Relaxed point defects in Ti5Si4 (Pnma)

Each is one defect in a periodic cell, named by the atoms that it adds and removes. Nearby atoms may have rearranged, and its site needn't be the most stable one. Unless it was free, the lattice is the bulk crystal's, which may come from another functional.

Ni in place of one Ti atom (NiSi32Ti39), relaxed in PBEsol:
72
Lattice="-6.4532 0 6.5747 0 0 13.1494 0 12.553 0" pbc="T T T"
Ti -0.963 1.619 1.146
Ti -0.963 4.658 1.146
Ti -0.017 7.464 2.132
Ti -0.017 11.366 2.132
Si -1.942 9.415 2.33
Si -2.082 0.478 3.047
Si -2.082 5.798 3.047
Ti -2.182 3.138 3.258
Si -0.252 9.415 3.99
Ti -2.205 7.862 4.415
Ti -2.205 10.968 4.415
Ti -3.196 1.146 5.39
Ti -3.196 5.13 5.39
Si -1.303 3.138 5.62
Si -3.484 9.415 5.871
Si -1.138 6.761 6.353
Si -1.138 12.068 6.353
Ni -5.349 3.138 6.459
Ti -1.061 9.415 6.542
Si -5.306 0.478 6.803
Si -5.306 5.798 6.803
Si -3.063 3.138 7.215
Si -5.171 9.415 7.524
Ti -1.059 1.598 7.696
Ti -1.059 4.679 7.696
Ti -3.257 7.465 7.73
Ti -3.257 11.365 7.73
Ti -4.289 1.609 8.725
Ti -4.289 4.667 8.725
Ti -0.027 7.471 8.703
Ti -0.027 11.358 8.703
Si -1.947 9.415 8.914
Si -6.221 3.138 9.282
Si -2.109 0.485 9.627
Si -2.109 5.792 9.627
Ti -2.175 3.138 9.833
Ti -4.287 9.415 9.896
Si -4.365 6.746 10.092
Si -4.365 12.084 10.092
Si -0.257 9.415 10.563
Si -4.49 3.138 10.849
Ti -6.444 1.175 11.044
Ti -6.444 5.102 11.044
Ti -2.198 7.848 11.001
Ti -2.198 10.982 11.001
Ti -3.177 1.2 12.007
Ti -3.177 5.077 12.007
Ti -5.428 7.855 12.023
Ti -5.428 10.975 12.023
Si -1.195 3.138 12.206
Si -3.479 9.415 12.445
Si -1.128 6.739 12.931
Si -1.128 12.091 12.931
Ti -1.058 9.415 13.111
Ti -5.394 3.138 13.204
Si -5.319 0.489 13.389
Si -5.319 5.787 13.389
Si -2.94 3.138 13.846
Si -5.172 9.415 14.098
Ti -3.245 7.467 14.302
Ti -3.245 11.363 14.302
Ti -4.246 1.602 15.324
Ti -4.246 4.675 15.324
Si -6.214 3.138 15.754
Ti -4.289 9.415 16.466
Si -4.36 6.768 16.643
Si -4.36 12.061 16.643
Si -4.533 3.138 17.434
Ti -6.442 1.139 17.568
Ti -6.442 5.138 17.568
Ti -5.428 7.854 18.587
Ti -5.428 10.976 18.587
